Relaxed crystal structures

Cu2TiO3 (C2/m), relaxed in r2SCAN+U:
{"group": "C2/m", "cell": {"a": 5.268, "b": 9.082, "c": 6.049, "beta": 107.19}, "sites": [["Ti", "4g", 0, 0.3333, 0], ["Cu", "2a", 0, 0, 0], ["Cu", "2d", 0, 0.5, 0.5], ["Cu", "4h", 0.5, 0.3187, 0.5], ["O", "4i", 0.4391, 0, 0.1865], ["O", "8j", 0.3764, 0.3147, 0.184]]}

Cu3TiO4 (P-1), relaxed in r2SCAN+U:
{"group": "P-1", "cell": {"a": 5.135, "b": 6.277, "c": 6.037, "alpha": 94.5, "beta": 108.16, "gamma": 86.49}, "sites": [["Ti", "2i", 0.2581, 0.1372, 0.0258], ["Cu", "2i", 0.7488, 0.3734, 0.0049], ["Cu", "2i", 0.7484, 0.1004, 0.515], ["Cu", "2i", 0.2281, 0.3515, 0.5224], ["O", "2i", 0.6313, 0.0874, 0.1975], ["O", "2i", 0.1427, 0.8841, 0.1646], ["O", "2i", 0.1374, 0.3527, 0.2066], ["O", "2i", 0.6564, 0.6407, 0.1577]]}

Cu2Ti4O9 (C2/m), relaxed in r2SCAN+U:
{"group": "C2/m", "cell": {"a": 18.457, "b": 3.739, "c": 12.242, "beta": 106.78}, "sites": [["Ti", "4i", 0.3759, 0, 0.1299], ["Ti", "4i", 0.3398, 0, 0.3707], ["Ti", "4i", 0.2974, 0, 0.6023], ["Ti", "4i", 0.2542, 0, 0.8369], ["Cu", "4i", 0.5632, 0, 0.1789], ["Cu", "4i", 0.5215, 0, 0.3828], ["O", "4i", 0.4647, 0, 0.1138], ["O", "4i", 0.4198, 0, 0.3174], ["O", "4i", 0.3784, 0, 0.5362], ["O", "4i", 0.3358, 0, 0.7566], ["O", "4i", 0.3134, 0, 0.9747], ["O", "4i", 0.2719, 0, 0.205], ["O", "4i", 0.2321, 0, 0.4245], ["O", "4i", 0.1924, 0, 0.64], ["O", "4i", 0.1525, 0, 0.8558]]}

Cu2Ti3O7 (P-1), relaxed in r2SCAN+U:
{"group": "P-1", "cell": {"a": 8.777, "b": 3.745, "c": 9.248, "alpha": 89.8, "beta": 103.38, "gamma": 88.83}, "sites": [["Ti", "2i", 0.2435, 0.2416, 0.177], ["Ti", "2i", 0.145, 0.2433, 0.4856], ["Ti", "2i", 0.0326, 0.2461, 0.7883], ["Cu", "1d", 0.5, 0, 0], ["Cu", "1f", 0.5, 0, 0.5], ["Cu", "2i", 0.611, 0.5171, 0.2234], ["O", "2i", 0.4424, 0.2436, 0.1505], ["O", "2i", 0.3186, 0.2279, 0.4086], ["O", "2i", 0.2124, 0.2417, 0.6932], ["O", "2i", 0.1383, 0.2413, 0.9727], ["O", "2i", 0.0226, 0.2506, 0.2568], ["O", "2i", 0.9178, 0.2533, 0.54], ["O", "2i", 0.81, 0.2584, 0.8116]]}

Cu2Ti8O17 (P-1), relaxed in r2SCAN+U:
{"group": "P-1", "cell": {"a": 8.872, "b": 3.733, "c": 24.157, "alpha": 89.93, "beta": 115.4, "gamma": 88.96}, "sites": [["Ti", "2i", 0.2888, 0.2415, 0.0739], ["Ti", "2i", 0.2522, 0.2419, 0.2013], ["Ti", "2i", 0.2139, 0.241, 0.3206], ["Ti", "2i", 0.1722, 0.2435, 0.4384], ["Ti", "2i", 0.1264, 0.244, 0.5548], ["Ti", "2i", 0.0787, 0.2453, 0.6704], ["Ti", "2i", 0.0333, 0.2482, 0.7915], ["Ti", "2i", 0.985, 0.2474, 0.9138], ["Cu", "2i", 0.6589, 0.5135, 0.0968], ["Cu", "2i", 0.6069, 0.9933, 0.2041], ["O", "2i", 0.4787, 0.241, 0.0707], ["O", "2i", 0.4075, 0.2291, 0.1729], ["O", "2i", 0.3581, 0.2355, 0.2871], ["O", "2i", 0.3187, 0.2368, 0.4052], ["O", "2i", 0.2757, 0.2385, 0.5222], ["O", "2i", 0.2301, 0.2394, 0.6387], ["O", "2i", 0.1924, 0.2358, 0.7563], ["O", "2i", 0.1476, 0.241, 0.8739], ["O", "2i", 0.1334, 0.2443, 0.989], ["O", "2i", 0.0745, 0.2495, 0.1091], ["O", "2i", 0.0301, 0.2502, 0.2257], ["O", "2i", 0.9911, 0.2518, 0.3426], ["O", "2i", 0.949, 0.2526, 0.4592], ["O", "2i", 0.9048, 0.2531, 0.5757], ["O", "2i", 0.8638, 0.2555, 0.692], ["O", "2i", 0.8222, 0.2553, 0.8073], ["O", "2i", 0.7713, 0.2577, 0.9201]]}

Cu2Ti5O11 (P-1), relaxed in r2SCAN+U:
{"group": "P-1", "cell": {"a": 8.847, "b": 3.744, "c": 15.075, "alpha": 89.92, "beta": 110.67, "gamma": 89.16}, "sites": [["Ti", "2i", 0.2747, 0.2413, 0.1183], ["Ti", "2i", 0.213, 0.2439, 0.3046], ["Ti", "2i", 0.1456, 0.2454, 0.4959], ["Ti", "2i", 0.0746, 0.2457, 0.6771], ["Ti", "2i", 0.0038, 0.2491, 0.8693], ["Cu", "1d", 0.5, 0, 0], ["Cu", "1f", 0.5, 0, 0.5], ["Cu", "2i", 0.6405, 0.5163, 0.1387], ["O", "2i", 0.4625, 0.24, 0.0958], ["O", "2i", 0.3663, 0.2389, 0.2586], ["O", "2i", 0.3091, 0.2346, 0.4441], ["O", "2i", 0.2334, 0.2408, 0.6232], ["O", "2i", 0.1714, 0.2456, 0.8066], ["O", "2i", 0.1339, 0.2449, 0.9852], ["O", "2i", 0.0539, 0.2486, 0.1642], ["O", "2i", 0.9894, 0.2513, 0.3474], ["O", "2i", 0.9223, 0.2528, 0.5255], ["O", "2i", 0.8575, 0.2543, 0.7051], ["O", "2i", 0.7856, 0.2564, 0.88]]}

Cu2Ti5O11 (P-1), no spin, relaxed in r2SCAN+U:
{"group": "P-1", "cell": {"a": 8.887, "b": 3.745, "c": 15.056, "alpha": 90.02, "beta": 110.41, "gamma": 90.68}, "sites": [["Ti", "2i", 0.2733, 0.2549, 0.1171], ["Ti", "2i", 0.2143, 0.2579, 0.3045], ["Ti", "2i", 0.1458, 0.2546, 0.4956], ["Ti", "2i", 0.0719, 0.2502, 0.6763], ["Ti", "2i", 0.002, 0.2493, 0.869], ["Cu", "1d", 0.5, 0, 0], ["Cu", "1h", 0.5, 0.5, 0.5], ["Cu", "2i", 0.6408, 0.5205, 0.1379], ["O", "2i", 0.4585, 0.2532, 0.0925], ["O", "2i", 0.3659, 0.263, 0.2575], ["O", "2i", 0.3096, 0.2675, 0.4443], ["O", "2i", 0.231, 0.2568, 0.623], ["O", "2i", 0.1676, 0.2531, 0.8056], ["O", "2i", 0.1317, 0.2533, 0.9846], ["O", "2i", 0.0556, 0.2522, 0.1644], ["O", "2i", 0.9918, 0.2507, 0.348], ["O", "2i", 0.9219, 0.247, 0.5254], ["O", "2i", 0.8558, 0.2436, 0.7049], ["O", "2i", 0.7856, 0.2443, 0.8808]]}

Cu2Ti5O11 (P1), no spin, relaxed in r2SCAN+U:
{"group": "P1", "cell": {"a": 8.814, "b": 3.745, "c": 15.082, "alpha": 89.88, "beta": 110.26, "gamma": 89.07}, "sites": [["Ti", "1a", 0.27, 0.2413, 0.114], ["Ti", "1a", 0.2179, 0.2432, 0.3121], ["Ti", "1a", 0.1514, 0.2435, 0.4966], ["Ti", "1a", 0.0807, 0.2454, 0.6785], ["Ti", "1a", 0.0059, 0.2467, 0.8682], ["Ti", "1a", 0.7303, 0.7561, 0.8847], ["Ti", "1a", 0.7871, 0.7563, 0.6964], ["Ti", "1a", 0.8557, 0.7555, 0.5135], ["Ti", "1a", 0.9315, 0.7539, 0.3264], ["Ti", "1a", 1.0004, 0.7513, 0.1342], ["Cu", "1a", 0.505, -0.0008, 0.0045], ["Cu", "1a", 0.5703, 0.9942, 0.3169], ["Cu", "1a", 0.6442, 0.5179, 0.1448], ["Cu", "1a", 0.3652, 0.4807, 0.8642], ["O", "1a", 0.4668, 0.2422, 0.0998], ["O", "1a", 0.3789, 0.2291, 0.2633], ["O", "1a", 0.3046, 0.2377, 0.4415], ["O", "1a", 0.2377, 0.24, 0.6244], ["O", "1a", 0.1775, 0.2451, 0.8077], ["O", "1a", 0.1406, 0.242, 0.9852], ["O", "1a", 0.0623, 0.2486, 0.1658], ["O", "1a", 0.9901, 0.2513, 0.3471], ["O", "1a", 0.9249, 0.2533, 0.5283], ["O", "1a", 0.8637, 0.2532, 0.7105], ["O", "1a", 0.7923, 0.2547, 0.8843], ["O", "1a", 0.5436, 0.7539, 0.91], ["O", "1a", 0.6379, 0.7607, 0.7474], ["O", "1a", 0.7006, 0.761, 0.5624], ["O", "1a", 0.7621, 0.7661, 0.3778], ["O", "1a", 0.8326, 0.7556, 0.1969], ["O", "1a", 0.8727, 0.7542, 0.0188], ["O", "1a", 0.9512, 0.7495, 0.8386], ["O", "1a", 0.0152, 0.7487, 0.6543], ["O", "1a", 0.0784, 0.7464, 0.4733], ["O", "1a", 0.1451, 0.7456, 0.2961], ["O", "1a", 0.2204, 0.7414, 0.1225]]}

Cu2Ti5O11 (P1), relaxed in r2SCAN+U:
{"group": "P1", "cell": {"a": 8.814, "b": 3.745, "c": 15.082, "alpha": 89.88, "beta": 110.25, "gamma": 89.07}, "sites": [["Ti", "1a", 0.27, 0.2413, 0.114], ["Ti", "1a", 0.2179, 0.2432, 0.3121], ["Ti", "1a", 0.1514, 0.2436, 0.4966], ["Ti", "1a", 0.0806, 0.2455, 0.6785], ["Ti", "1a", 0.006, 0.2469, 0.8682], ["Ti", "1a", 0.7303, 0.7564, 0.8848], ["Ti", "1a", 0.7871, 0.7564, 0.6964], ["Ti", "1a", 0.8556, 0.7557, 0.5135], ["Ti", "1a", 0.9316, 0.7541, 0.3264], ["Ti", "1a", 0.0004, 0.7514, 0.1342], ["Cu", "1a", 0.505, 0.9991, 0.0046], ["Cu", "1a", 0.5702, 0.9943, 0.3169], ["Cu", "1a", 0.6442, 0.518, 0.1448], ["Cu", "1a", 0.3653, 0.4805, 0.8642], ["O", "1a", 0.4669, 0.2421, 0.0999], ["O", "1a", 0.3789, 0.2291, 0.2633], ["O", "1a", 0.3046, 0.2377, 0.4415], ["O", "1a", 0.2376, 0.2401, 0.6244], ["O", "1a", 0.1774, 0.2451, 0.8077], ["O", "1a", 0.1408, 0.2419, 0.9852], ["O", "1a", 0.0623, 0.2487, 0.1659], ["O", "1a", 0.9901, 0.2515, 0.3471], ["O", "1a", 0.9249, 0.2534, 0.5282], ["O", "1a", 0.8636, 0.2533, 0.7105], ["O", "1a", 0.7923, 0.2547, 0.8843], ["O", "1a", 0.5436, 0.7539, 0.91], ["O", "1a", 0.6379, 0.7609, 0.7474], ["O", "1a", 0.7006, 0.7612, 0.5624], ["O", "1a", 0.7621, 0.7663, 0.3777], ["O", "1a", 0.8327, 0.7557, 0.197], ["O", "1a", 0.8725, 0.7543, 0.0189], ["O", "1a", 0.9512, 0.7496, 0.8386], ["O", "1a", 0.0152, 0.7488, 0.6543], ["O", "1a", 0.0784, 0.7465, 0.4733], ["O", "1a", 0.1451, 0.7457, 0.2961], ["O", "1a", 0.2204, 0.7415, 0.1226]]}

Cu2Ti5O11 (P-1), no spin, relaxed in r2SCAN+U:
{"group": "P-1", "cell": {"a": 8.82, "b": 7.489, "c": 15.069, "alpha": 89.9, "beta": 110.44, "gamma": 89.29}, "sites": [["Ti", "2i", 0.2667, 0.8723, 0.1124], ["Ti", "2i", 0.2151, 0.8737, 0.3098], ["Ti", "2i", 0.1493, 0.8727, 0.4938], ["Ti", "2i", 0.0769, 0.8735, 0.6748], ["Ti", "2i", 0.0016, 0.8741, 0.8653], ["Ti", "2i", 0.2743, 0.3719, 0.1181], ["Ti", "2i", 0.2175, 0.3725, 0.3068], ["Ti", "2i", 0.1477, 0.3731, 0.4902], ["Ti", "2i", 0.0711, 0.3727, 0.6769], ["Ti", "2i", 0.0032, 0.3738, 0.869], ["Cu", "2i", 0.4994, 0.7504, 0.0002], ["Cu", "2i", 0.5666, 0.7464, 0.3142], ["Cu", "2i", 0.6403, 0.0075, 0.1402], ["Cu", "2i", 0.6395, 0.5112, 0.1399], ["O", "2i", 0.4604, 0.8726, 0.095], ["O", "2i", 0.3741, 0.8613, 0.26], ["O", "2i", 0.3032, 0.8708, 0.4405], ["O", "2i", 0.2363, 0.8766, 0.6233], ["O", "2i", 0.1713, 0.8738, 0.8053], ["O", "2i", 0.133, 0.8752, 0.9825], ["O", "2i", 0.0581, 0.8747, 0.1638], ["O", "2i", 0.9899, 0.8756, 0.346], ["O", "2i", 0.9235, 0.8762, 0.5277], ["O", "2i", 0.8571, 0.8764, 0.7073], ["O", "2i", 0.7834, 0.8777, 0.8785], ["O", "2i", 0.4627, 0.3716, 0.0949], ["O", "2i", 0.3687, 0.3776, 0.2574], ["O", "2i", 0.3022, 0.3708, 0.4405], ["O", "2i", 0.2399, 0.3638, 0.6246], ["O", "2i", 0.1715, 0.3711, 0.8059], ["O", "2i", 0.1342, 0.3703, 0.9846], ["O", "2i", 0.0545, 0.3753, 0.1639], ["O", "2i", 0.986, 0.376, 0.3472], ["O", "2i", 0.9227, 0.3762, 0.5271], ["O", "2i", 0.8593, 0.3759, 0.7062], ["O", "2i", 0.7867, 0.3771, 0.8824]]}

Cu2Ti5O11 (P-1), relaxed in r2SCAN+U:
{"group": "P-1", "cell": {"a": 8.819, "b": 7.488, "c": 15.07, "alpha": 89.9, "beta": 110.42, "gamma": 89.29}, "sites": [["Ti", "2i", 0.2666, 0.8723, 0.1124], ["Ti", "2i", 0.215, 0.8736, 0.3098], ["Ti", "2i", 0.1493, 0.8727, 0.4938], ["Ti", "2i", 0.0769, 0.8735, 0.6748], ["Ti", "2i", 0.0016, 0.8741, 0.8653], ["Ti", "2i", 0.2742, 0.3719, 0.118], ["Ti", "2i", 0.2175, 0.3725, 0.3067], ["Ti", "2i", 0.1477, 0.373, 0.4902], ["Ti", "2i", 0.0711, 0.3727, 0.6769], ["Ti", "2i", 0.0033, 0.3738, 0.869], ["Cu", "2i", 0.4993, 0.7504, 0.0002], ["Cu", "2i", 0.5666, 0.7465, 0.3141], ["Cu", "2i", 0.6403, 0.0074, 0.1403], ["Cu", "2i", 0.6395, 0.511, 0.14], ["O", "2i", 0.4603, 0.8726, 0.095], ["O", "2i", 0.3741, 0.8612, 0.2599], ["O", "2i", 0.3032, 0.8709, 0.4404], ["O", "2i", 0.2363, 0.8767, 0.6233], ["O", "2i", 0.1713, 0.8739, 0.8053], ["O", "2i", 0.1331, 0.8752, 0.9824], ["O", "2i", 0.0581, 0.8747, 0.1638], ["O", "2i", 0.99, 0.8755, 0.346], ["O", "2i", 0.9235, 0.8762, 0.5277], ["O", "2i", 0.8572, 0.8764, 0.7073], ["O", "2i", 0.7835, 0.8777, 0.8786], ["O", "2i", 0.4626, 0.3716, 0.0948], ["O", "2i", 0.3687, 0.3776, 0.2573], ["O", "2i", 0.3022, 0.3707, 0.4404], ["O", "2i", 0.2398, 0.3636, 0.6246], ["O", "2i", 0.1716, 0.3711, 0.8059], ["O", "2i", 0.1343, 0.3704, 0.9846], ["O", "2i", 0.0545, 0.3753, 0.1639], ["O", "2i", 0.986, 0.376, 0.3472], ["O", "2i", 0.9227, 0.3762, 0.5271], ["O", "2i", 0.8593, 0.3759, 0.7062], ["O", "2i", 0.7869, 0.3771, 0.8825]]}

Cu2Ti5O11 (P-1), relaxed in r2SCANh:
{"group": "P-1", "cell": {"a": 8.82, "b": 3.725, "c": 15.016, "alpha": 89.91, "beta": 110.31, "gamma": 89.15}, "sites": [["Ti", "2i", 0.2734, 0.2416, 0.1175], ["Ti", "2i", 0.2121, 0.2437, 0.3041], ["Ti", "2i", 0.1453, 0.2453, 0.4954], ["Ti", "2i", 0.0744, 0.2457, 0.6767], ["Ti", "2i", 0.0045, 0.2489, 0.8691], ["Cu", "1d", 0.5, 0, 0], ["Cu", "1f", 0.5, 0, 0.5], ["Cu", "2i", 0.641, 0.5128, 0.1412], ["O", "2i", 0.4609, 0.2409, 0.0959], ["O", "2i", 0.3644, 0.2387, 0.2575], ["O", "2i", 0.3078, 0.2337, 0.4431], ["O", "2i", 0.2326, 0.2408, 0.6221], ["O", "2i", 0.1708, 0.2457, 0.8052], ["O", "2i", 0.1339, 0.245, 0.9842], ["O", "2i", 0.0527, 0.2486, 0.164], ["O", "2i", 0.9889, 0.2512, 0.3476], ["O", "2i", 0.9221, 0.2529, 0.5256], ["O", "2i", 0.8578, 0.2544, 0.7052], ["O", "2i", 0.787, 0.2564, 0.8809]]}

Cu2Ti5O11 (C2/m), relaxed in r2SCAN+U:
{"group": "C2/m", "cell": {"a": 15.75, "b": 3.736, "c": 16.154, "beta": 105.66}, "sites": [["Ti", "4i", 0.0794, 0, 0.7589], ["Ti", "4i", 0.1673, 0, 0.9617], ["Ti", "4i", 0.2538, 0, 0.1656], ["Ti", "4i", 0.1597, 0, 0.3492], ["Ti", "4i", 0.1841, 0, 0.5727], ["Cu", "4i", 0.9615, 0, 0.9105], ["Cu", "4i", 1.0006, 0, 0.423], ["O", "4i", 0.9625, 0, 0.713], ["O", "4i", 0.0624, 0, 0.8782], ["O", "4i", 0.1454, 0, 0.0688], ["O", "4i", 0.2009, 0, 0.2469], ["O", "4i", 0.2169, 0, 0.849], ["O", "4i", 0.3, 0, 0.0414], ["O", "4i", 0.384, 0, 0.2286], ["O", "4i", 0.1211, 0, 0.4586], ["O", "4i", 0.114, 0, 0.6466], ["O", "4i", 0.2843, 0, 0.4274], ["O", "4i", 0.3125, 0, 0.6363]]}

Cu2Ti5O11 (P-1), relaxed in r2SCAN+U:
{"group": "P-1", "cell": {"a": 8.786, "b": 3.741, "c": 30.21, "alpha": 89.88, "beta": 110.38, "gamma": 89.41}, "sites": [["Ti", "2i", 0.367, 0.2439, 0.6665], ["Ti", "2i", 0.3221, 0.2461, 0.7676], ["Ti", "2i", 0.2557, 0.2453, 0.8603], ["Ti", "2i", 0.1865, 0.2465, 0.9516], ["Ti", "2i", 0.1145, 0.2465, 0.0419], ["Ti", "2i", 0.041, 0.2469, 0.1316], ["Ti", "2i", 0.9655, 0.2475, 0.2248], ["Ti", "2i", 0.898, 0.2492, 0.3207], ["Ti", "2i", 0.1678, 0.2445, 0.446], ["Ti", "2i", 0.1065, 0.247, 0.5437], ["Cu", "2i", 0.603, 1.0039, 0.6125], ["Cu", "2i", 0.7428, 0.5242, 0.6837], ["Cu", "2i", 0.6735, 0.9923, 0.7711], ["Cu", "2i", 0.5417, 0.5101, 0.4591], ["O", "2i", 0.5669, 0.2404, 0.6611], ["O", "2i", 0.4845, 0.2352, 0.7453], ["O", "2i", 0.4082, 0.2418, 0.834], ["O", "2i", 0.3416, 0.2428, 0.9255], ["O", "2i", 0.2719, 0.2435, 0.0162], ["O", "2i", 0.2002, 0.2435, 0.1066], ["O", "2i", 0.1361, 0.2396, 0.1978], ["O", "2i", 0.0665, 0.2444, 0.2882], ["O", "2i", 0.0286, 0.2496, 0.3773], ["O", "2i", 0.164, 0.2491, 0.6968], ["O", "2i", 0.0918, 0.251, 0.7878], ["O", "2i", 0.026, 0.2517, 0.8782], ["O", "2i", 0.9576, 0.2516, 0.9686], ["O", "2i", 0.8874, 0.2515, 0.059], ["O", "2i", 0.8198, 0.2527, 0.1491], ["O", "2i", 0.7517, 0.2526, 0.238], ["O", "2i", 0.6784, 0.256, 0.3256], ["O", "2i", 0.3583, 0.2468, 0.4341], ["O", "2i", 0.2684, 0.2481, 0.5155], ["O", "2i", 0.2389, 0.2446, 0.6048], ["O", "2i", 0.9555, 0.2507, 0.4675], ["O", "2i", 0.8878, 0.2514, 0.5542]]}
